Relaxed structures: amorphous W53Zr30B10N7

A learned potential made each cell by melting and quenching, and DFT then relaxed it at 0 K.

A cell of the glass, with its volume free (B9N7W51Zr29), relaxed in r2SCAN:
96
Lattice="11.6587 0 0 0 11.6587 0 0 0 11.6587" pbc="T T T"
Zr 6.7 2.061 0.021
Zr 9.35 3.798 0.112
W 6.099 8.579 0.138
W 8.201 10.677 0.077
B 9.62 6.059 0.343
Zr 10.161 8.361 0.355
W 1.18 10.629 0.406
W 5.635 10.914 1.083
Zr 3.437 9.2 1.42
W 0.975 7.713 1.591
W 2.548 5.757 1.912
W 6.711 4.107 1.995
W 5.046 6.389 2.035
Zr 7.741 6.918 1.96
W 0.519 3.699 2.137
Zr 10.305 11.492 2.093
W 5.176 1.533 2.195
N 11.381 1.823 2.261
W 3.576 3.489 2.341
W 10.453 5.703 2.325
B 5.633 8.656 2.471
W 7.723 9.702 2.53
Zr 1.849 0.88 2.723
Zr 9.401 2.925 2.874
W 7.501 0.573 2.993
W 0.985 9.718 3.068
Zr 10.056 8.293 3.638
W 5.113 10.59 3.724
B 6.463 5.405 3.832
W 0.848 6.195 4.012
Zr 3.351 7.954 4.15
W 6.997 2.873 4.245
B 9.082 10.583 4.152
B 10.929 4.357 4.338
W 8.593 5.454 4.346
W 1.925 3.779 4.428
W 4.291 5.05 4.375
W 11.425 2.052 4.493
Zr 6.703 7.851 4.663
Zr 4.352 1.885 4.922
W 2.797 10.697 4.978
W 11.426 11.025 4.954
W 9.079 0.936 5.073
N 8.749 7.194 5.403
W 7.011 10.843 5.453
W 0.761 8.692 5.64
B 4.774 9.384 5.759
W 9.324 3.525 6.029
W 1.734 1.423 6.079
Zr 10.655 6.349 6.156
Zr 9.234 9.164 6.253
Zr 6.128 4.191 6.401
W 1.961 6.399 6.393
W 0.281 3.823 6.566
Zr 4.767 6.841 6.637
B 1.437 10.867 6.691
N 5.087 2.089 6.945
W 3.126 4.159 7.086
Zr 4.452 11.481 7.233
Zr 7.268 1.516 7.276
W 2.894 8.988 7.258
Zr 10.805 0.961 7.45
W 6.345 9.166 7.461
Zr 7.852 6.603 7.592
N 6.692 11.174 7.603
B 9.909 4.777 7.851
W 11.501 9.9 7.869
W 8.726 10.741 8.423
W 0.634 5.222 8.675
W 2.844 6.685 8.84
W 1.483 2.71 8.877
W 10.501 7.961 8.906
Zr 4.71 2.378 9.033
W 5.105 5.181 9.044
Zr 7.751 3.806 9.057
Zr 1.814 11.547 9.099
W 10.563 3.168 9.199
W 5.349 7.802 9.347
B 3.028 4.314 9.412
N 4.044 0.21 9.451
N 6.87 1.757 9.477
W 9.668 5.857 9.848
W 8.086 8.651 9.846
Zr 6.155 11.261 9.801
W 8.902 1.201 10.006
W 3.842 9.75 10.161
Zr 1.357 8.56 10.28
W 10.768 10.611 10.314
Zr 6.99 5.888 11.094
W 3.783 6.728 11.282
W 2.134 3.59 11.402
Zr 0.401 5.801 11.397
Zr 3.407 0.968 11.537
N 9.8 0.387 11.612
Zr 0.041 1.543 11.604
W 4.599 4.177 11.571

A cell of the glass, with its volume free (B11N7W54Zr30), relaxed in r2SCAN:
102
Lattice="11.8891 0 0 0 11.8891 0 0 0 11.8891" pbc="T T T"
W 5.963 10.576 0.098
B 6.758 3.082 0.533
W 5.511 5.184 0.762
W 1.54 7.733 0.768
Zr 8.979 11.075 0.801
N 11.279 11.555 0.999
W 8.904 2.477 1.216
W 7.503 8.875 1.287
W 6.233 1.281 1.483
Zr 1.371 0.482 1.701
Zr 3.606 2.767 1.724
Zr 9.788 5.16 1.714
Zr 4.726 7.918 1.776
W 10.04 7.971 1.757
W 3.109 5.556 1.973
W 11.711 9.81 1.97
Zr 0.459 3.536 2.119
W 7.371 6.548 2.067
N 2.484 7.423 2.594
W 10.568 0.785 2.705
W 0.445 6.597 2.859
Zr 5.707 10.78 2.899
Zr 7.135 3.951 2.967
Zr 2.461 9.586 3.043
N 2.026 2.133 3.074
N 11.037 5.022 3.438
W 8.022 0.982 3.533
Zr 9.017 10.028 3.651
W 5.088 5.547 3.872
W 5.472 2 3.961
Zr 9.878 3.277 4.189
Zr 3.153 0.46 4.29
Zr 2.884 3.798 4.348
W 0.449 11.084 4.307
W 9.593 6.464 4.362
W 0.601 1.996 4.585
Zr 6.786 7.892 4.579
Zr 2.941 7.115 4.724
Zr 11.575 8.459 4.922
B 6.846 10.177 5.047
W 4.477 9.702 5.283
B 5.349 3.841 5.384
Zr 0.189 5.156 5.382
Zr 10.144 0.342 5.452
W 5.884 0.237 5.706
B 7.958 11.278 5.738
W 6.729 5.482 6.2
B 8.546 7.024 6.187
W 1.898 9.918 6.208
Zr 7.584 2.586 6.344
W 4.011 2.259 6.413
W 8.895 9.247 6.394
W 1.138 0.666 6.765
W 10.835 2.748 6.849
W 9.325 4.983 6.754
W 3.916 5.142 6.814
W 5.053 7.438 6.969
N 0.482 8.454 7.111
W 1.575 3.48 7.239
B 5.616 3.74 7.177
W 3.75 11.631 7.248
W 1.74 6.866 7.333
N 10.953 0.563 7.441
W 10.582 7.299 7.403
Zr 6.333 10.015 7.511
Zr 11.368 10.235 7.885
Zr 8.791 0.109 8.061
W 7.651 7.529 8.093
W 3.48 9.088 8.212
W 5.734 1.634 8.341
B 4.379 3.516 8.411
W 11.668 4.928 8.516
N 7.698 1.817 8.551
B 3.741 6.794 8.72
W 2.794 1.918 8.94
Zr 9.046 3.326 9.181
Zr 6.027 5.365 9.167
Zr 11.637 1.447 9.259
W 2.786 4.877 9.336
Zr 1.943 11.217 9.421
W 9.459 6.132 9.585
B 1.054 3.527 9.695
W 4.898 11.326 9.699
Zr 0.995 7.713 9.766
W 5.314 8.306 9.844
W 9.977 8.724 10.116
W 7.649 9.996 10.194
B 9.661 11.193 10.288
Zr 7.468 1.07 10.764
Zr 4.829 2.995 10.824
W 7.485 7.35 11.04
W 11.086 3.87 11.129
W 3.761 6.59 11.122
W 11.696 10.62 11.082
W 1.77 2.155 11.32
Zr 3.116 9.657 11.549
W 7.904 4.694 11.553
W 11.109 6.479 11.607
W 1.592 4.908 11.691
W 3.836 0.535 11.845
W 10.716 1.32 11.805
B 11.477 8.609 11.797

A cell of the glass, with its volume free (B9N7W52Zr30), relaxed in r2SCAN:
98
Lattice="11.7361 0 0 0 11.7361 0 0 0 11.7361" pbc="T T T"
Zr 1.747 10.658 0.376
W 9.968 11.72 0.408
Zr 4.311 5.56 0.642
W 7.428 4.94 0.845
Zr 1.027 1.954 1.054
Zr 1.374 4.999 1.074
W 5.598 2.906 1.193
W 6.026 7.73 1.204
W 11.382 8.62 1.166
Zr 2.692 8.03 1.307
W 4.752 10.161 1.4
Zr 10.3 5.699 1.749
W 3.708 0.817 1.766
W 8.998 9.756 1.856
Zr 7.026 0.407 2.009
Zr 10.047 2.606 2.013
N 9.657 7.803 2.069
N 1.724 0.232 2.281
B 7.483 3.062 2.456
W 3.279 3.403 2.607
B 9.334 0.414 2.692
Zr 11.498 11.212 2.712
W 7.884 7.271 2.973
W 6.711 9.687 3.343
Zr 5.947 4.963 3.397
Zr 0.639 7.147 3.377
W 0.683 4.095 3.514
W 3.142 5.787 3.609
N 2.614 7.84 3.643
W 4.711 8.022 3.616
Zr 2.266 10.002 3.553
W 5.526 1.983 3.735
Zr 8.959 4.702 3.922
B 10.307 0.942 4.102
W 4.657 11.195 4.072
Zr 2.101 1.391 4.333
W 8.335 1.949 4.287
Zr 10.146 8.586 4.474
W 8.954 10.956 4.526
N 7.187 6.311 4.671
W 11.144 2.687 5.143
W 4.265 3.486 5.221
W 11.476 11.306 5.621
W 6.865 0.025 5.706
Zr 7.281 8.428 5.704
Zr 11.258 6.072 5.826
B 9.14 3.442 5.977
Zr 2.409 7.713 5.952
W 6.805 3.103 6.103
Zr 5.06 6.124 6.103
W 4.716 9.552 6.094
W 4.468 0.852 6.338
Zr 1.947 4.355 6.286
N 2.986 2.343 6.356
W 2.18 10.582 6.44
Zr 8.364 5.706 6.519
W 9.399 1.332 6.787
B 9.627 7.838 6.889
W 11.731 8.791 7.25
W 9.175 10.049 7.224
N 3.184 6.387 7.401
Zr 1.3 1.481 7.492
W 10.821 4.114 7.624
B 8.543 3.454 7.652
W 6.478 10.58 8.057
W 6.279 4.875 8.189
W 11.175 11.359 8.181
W 4.765 7.986 8.294
Zr 3.997 2.672 8.422
W 1.265 6.098 8.424
Zr 6.934 1.744 8.496
W 3.948 11.112 8.507
W 10.41 6.721 8.741
Zr 7.74 7.819 8.685
W 3.772 5.345 9.069
W 9.977 2.326 9.173
N 8.221 9.877 9.153
W 1.593 10.104 9.198
B 0.629 8.06 9.315
W 8.374 4.779 9.588
W 8.787 0.039 9.719
W 1.077 3.604 9.729
W 2.756 7.534 10.335
Zr 10.474 9.413 10.286
W 0.078 0.835 10.37
W 2.625 0.908 10.388
W 5.841 3.782 10.509
W 6.014 6.631 10.462
W 4.604 9.315 10.549
B 2.167 5.362 10.56
Zr 5.317 0.71 10.945
W 10.422 4.237 11.005
W 0.088 6.542 10.971
B 0.946 8.633 11.033
W 3.3 3.21 11.34
Zr 7.302 9.907 11.264
Zr 8.115 2.302 11.448
Zr 8.805 7.179 11.593

A cell of the glass, with its volume free (B11N7W54Zr30), relaxed in r2SCAN:
102
Lattice="11.9048 0 0 0 11.9048 0 0 0 11.9048" pbc="T T T"
W 2.154 9.721 0.009
W 10.85 5.024 0.109
W 6.178 6.152 0.08
Zr 0.84 2.454 0.238
Zr 8.767 7.376 0.399
Zr 3.455 4.576 0.514
W 4.152 1.621 0.553
W 6.196 3.482 0.598
Zr 7.049 0.369 0.725
W 4.628 10.623 0.652
W 4.09 7.588 0.837
W 9.156 2.856 0.903
B 1.047 4.932 1.067
N 2.039 8.08 1.183
B 9.346 11.326 1.202
W 2.249 0.033 1.43
W 7.605 9.701 1.532
W 10.307 9.469 1.935
B 8.993 0.983 1.996
W 11.197 6.767 2.144
Zr 8.35 5.125 2.195
W 0.887 9.464 2.321
Zr 11.382 0.594 2.373
B 4.499 3.037 2.357
W 6.323 7.62 2.39
W 11.287 4.179 2.545
W 2.052 6.547 2.514
W 5.017 5.216 2.721
W 3.658 9.581 2.748
Zr 6.829 2.426 2.997
W 4.313 0.802 3.085
Zr 2.006 3.09 3.146
B 4.102 7.299 3.262
W 5.973 10.719 3.34
W 8.674 11.265 3.507
W 8.96 7.839 3.762
B 7.385 9.237 3.865
Zr 9.599 2.376 4.057
Zr 1.806 11.514 4.181
W 11.741 8.348 4.429
W 6.941 5.455 4.501
W 9.994 5.52 4.637
B 11.681 3.718 4.685
W 2.544 8.328 4.693
N 3.459 0.994 4.866
W 0.702 5.834 4.94
W 10.852 10.785 4.973
W 6.747 0.794 5.096
Zr 4.543 3.132 5.064
W 3.39 5.798 5.127
Zr 5.622 8.035 5.149
W 11.828 1.375 5.301
Zr 4.337 10.746 5.551
W 7.692 3.454 5.873
W 1.582 3.652 6.083
Zr 8.14 9.57 6.259
B 1.158 7.854 6.365
Zr 9.006 0.919 6.454
W 1.155 10.17 6.462
W 8.534 6.336 6.7
Zr 2.639 1.165 6.888
Zr 10.69 3.804 6.984
Zr 10.794 7.95 7.007
N 0.451 2.019 7.131
N 6.965 7.704 7.129
Zr 5.861 5.582 7.156
W 3.31 8.119 7.173
B 3.551 6.035 7.407
W 6.384 11.393 7.375
Zr 5.892 2.22 7.819
W 3.45 3.945 7.891
Zr 1.257 5.974 7.952
W 3.582 10.797 8.138
Zr 11.369 0.141 8.212
W 5.646 8.94 8.165
N 1.56 11.326 8.221
W 8.218 4.116 8.442
W 1.013 2.544 8.987
Zr 1.201 9.172 9.007
W 8.224 0.299 9.071
B 7.145 10.166 9.242
Zr 7.659 7.284 9.326
N 0.102 7.42 9.252
Zr 10.369 6.077 9.48
Zr 4.149 6.443 9.741
W 5.827 4.335 9.906
W 10.403 3.096 10.032
W 2.005 0.236 10.12
W 3.704 2.557 10.11
W 3.819 9.177 10.096
Zr 5.372 11.785 10.058
N 9.464 8 10.276
B 11.817 1.117 10.351
W 7.367 2.245 10.504
W 1.312 4.462 10.455
Zr 8.95 10.059 10.809
W 8.3 4.766 11.062
W 6.187 8.939 11.16
Zr 1.534 6.842 11.29
Zr 11.299 8.376 11.316
W 9.81 0.876 11.352
W 11.828 11.16 11.774

A cell of the glass, with its volume free (B9N7W52Zr30), relaxed in r2SCAN:
98
Lattice="11.7751 0 0 0 11.7751 0 0 0 11.7751" pbc="T T T"
W 0.049 7.066 0.025
W 10.788 0.192 0.082
W 7.203 2.94 0.269
W 7.41 7.635 0.343
B 10.756 5.03 0.526
W 10.681 9.32 0.771
W 5.98 0.444 0.897
W 4.997 6.722 1.255
Zr 3.85 3.846 1.536
Zr 2.902 8.871 1.467
W 8.773 1.03 1.583
W 0.777 4.571 1.678
W 7.049 5.041 1.769
B 7.501 11.022 1.789
W 9.535 6.515 1.85
N 1.919 2.784 1.971
W 0.982 10.997 1.96
W 9.399 3.766 2.081
W 5.94 9.504 2.128
B 10.467 11.264 2.211
Zr 3.554 1.075 2.494
Zr 11.673 1.881 2.528
W 8.719 9.473 2.58
W 2.623 6.247 2.769
W 6.507 2.612 2.947
Zr 0.215 7.644 2.963
W 7.064 7.181 3.158
N 2.602 11.071 3.245
N 4.486 2.959 3.51
W 6.838 0.059 3.643
W 4.543 7.826 3.838
W 11.378 4.878 3.981
W 10.995 9.945 4.045
B 10.01 3.153 4.241
Zr 2.262 3.322 4.187
Zr 5.03 5.041 4.203
W 8.228 4.888 4.297
Zr 9.677 0.426 4.418
W 1.238 0.489 4.482
Zr 2.15 9.299 4.518
Zr 4.428 10.789 4.532
B 8.763 9.982 4.72
Zr 9.415 7.431 4.769
W 6.79 9.124 4.951
W 8.065 2.41 5.214
Zr 5.09 1.993 5.464
Zr 2.149 6.125 5.538
N 0.818 4.24 5.61
W 11.499 2.371 5.744
W 6.717 6.64 5.907
W 0.11 8.106 6.014
W 7.266 11.437 6.232
N 2.148 8.099 6.415
W 11.683 11.122 6.391
Zr 2.554 0.715 6.775
W 6.852 4.157 6.811
Zr 11.074 5.394 6.752
Zr 4.331 8.06 6.788
N 10.213 7.415 6.964
Zr 9.443 9.545 7.008
W 4.429 4.885 7.241
W 9.723 0.836 7.298
W 4.956 11.183 7.344
Zr 1.766 3.614 7.555
W 7.14 1.662 7.84
Zr 1.773 9.659 7.838
Zr 8.472 6.602 8.009
N 0.818 5.68 8.2
W 4.674 2.384 8.308
Zr 9.513 3.42 8.259
B 8.237 11.364 8.348
Zr 6.916 9.257 8.64
W 2.627 6.26 8.744
Zr 11.464 7.66 8.97
Zr 0.069 1.276 9.067
W 4.013 9.66 9.296
W 2.981 0.599 9.458
W 6.559 3.919 9.519
W 10.153 10.595 9.524
Zr 5.393 6.648 9.706
Zr 5.989 0.078 9.88
W 3.53 4.122 9.963
W 8.738 0.947 10.202
Zr 0.411 4.747 10.247
B 8.537 3.143 10.33
W 2.319 8.026 10.547
W 9.328 8.29 10.493
Zr 1.059 10.436 10.745
Zr 8.948 5.391 10.884
W 4.717 2.197 11.222
B 5.141 4.706 11.403
B 6.615 5.573 11.431
W 5.354 9.286 11.399
W 10.365 2.815 11.588
W 8.007 10.397 11.61
Zr 1.645 1.906 11.741
W 2.842 5.881 11.73
W 3.613 11.288 11.727

A cell of the glass, with its volume free (B11N7W54Zr30), relaxed in r2SCAN:
102
Lattice="11.9259 0 0 0 11.9259 0 0 0 11.9259" pbc="T T T"
W 7.688 6.063 0.159
W 7.052 10.381 0.25
B 5.521 5.293 0.458
W 0.005 3.428 0.583
W 5.961 0.854 0.764
B 3.588 1.469 0.767
Zr 3.601 10.899 0.794
Zr 5.042 7.783 1.086
W 11.276 8.098 1.166
Zr 9.326 1.585 1.267
W 4.986 3.232 1.27
W 7.453 3.579 1.319
Zr 10.254 10.701 1.571
W 2.382 3.149 1.784
Zr 1.015 5.771 1.888
N 1.234 7.85 2.014
Zr 9.838 5.212 2.079
W 3.727 5.411 2.08
Zr 8.159 8.173 2.057
Zr 0.992 0.754 2.18
W 1.196 9.801 2.281
N 3.487 9.376 2.354
N 10.094 7.299 2.488
W 4.11 0.991 2.937
Zr 6.321 5.756 2.905
N 6.237 7.998 2.971
Zr 5.625 10.141 2.95
Zr 6.961 1.117 3.418
W 0.203 3.49 3.633
Zr 2.914 7.715 3.689
Zr 10.165 1.302 3.909
B 2.358 2.382 3.87
W 4.709 3.252 3.883
W 2.551 4.726 4.318
Zr 8.046 3.818 4.353
Zr 10.583 8.032 4.374
Zr 2.987 10.821 4.395
B 10.386 4.777 4.488
W 11.916 10.7 4.534
Zr 8.84 10.615 4.741
N 4.776 9.591 4.961
Zr 6.444 8.117 5.067
W 0.73 1.395 5.231
W 0.198 5.904 5.368
W 5.109 5.202 5.508
B 7.14 5.752 5.544
W 3.41 1.539 5.762
W 1.157 8.529 5.902
Zr 5.938 11.283 5.891
W 10.454 3.106 6.026
W 9.216 6.019 5.982
W 8.25 1.397 6.087
W 5.837 2.423 6.076
W 10.64 0.171 6.586
W 2.976 6.301 6.718
Zr 1.44 3.934 6.783
B 10.941 7.255 6.776
W 8.747 8.588 6.847
Zr 4.022 8.992 6.914
N 1.77 1.733 7.018
Zr 1.663 11.394 7.22
W 11.153 9.419 7.385
B 6.521 9.005 7.459
Zr 7.772 4.206 7.634
W 6.412 6.708 7.565
W 4.479 0.521 8.027
W 10.734 4.611 8.005
Zr 8.368 11.161 8.045
W 0.092 1.816 8.308
Zr 4.755 4.139 8.329
W 6.734 1.73 8.449
Zr 0.735 6.656 8.516
W 9.479 1.879 8.598
B 5.467 8.237 8.736
B 2.495 4.866 8.773
W 2.657 2.34 8.889
Zr 9.318 6.811 8.982
W 1.822 9.089 9.007
W 3.63 6.964 9.175
B 9.637 9.354 9.158
W 11.418 11.333 9.247
W 7.364 8.976 9.542
W 0.486 3.923 9.86
W 2.859 11.216 9.935
W 5.947 11.357 10.013
W 5.911 6.416 10.249
W 11.529 8.814 10.303
W 4.65 9.198 10.48
W 4.573 1.732 10.627
W 7.841 1.429 10.826
W 6.311 3.716 10.794
Zr 9.464 3.948 10.797
W 9.209 11.079 10.752
W 11.051 1.367 11.09
Zr 3.13 4.823 11.125
W 1.796 1.54 11.211
N 9.475 6.15 11.192
W 11.499 6.083 11.261
W 9.196 8.376 11.388
B 6.878 8.178 11.595
W 0.714 10.818 11.646
Zr 2.15 8.017 11.797
